Relaxed structures from a DFT study of the gas-phase protolysis ScBr3 + N2H4 → Sc(NH2NH)Br2 + HBr

They can include metastable forms and fragments. Learned potentials proposed many of the starting structures.

The reactants' complex (3 Br, 4 H, 2 N and 1 Sc atoms, singlet), relaxed in ωB97X-D3(BJ):
10
pbc="F F F"
Sc -0.371 -0.243 1.225
Br -2.201 -1.87 1.361
Br 1.819 -1.267 1.727
Br -1.139 1.943 2.067
N 0.566 0.797 -0.595
H 1.519 0.865 -0.936
H 0.028 1.616 -0.855
N -0.11 -0.401 -1.009
H -0.681 -0.294 -1.84
H 0.569 -1.145 -1.145
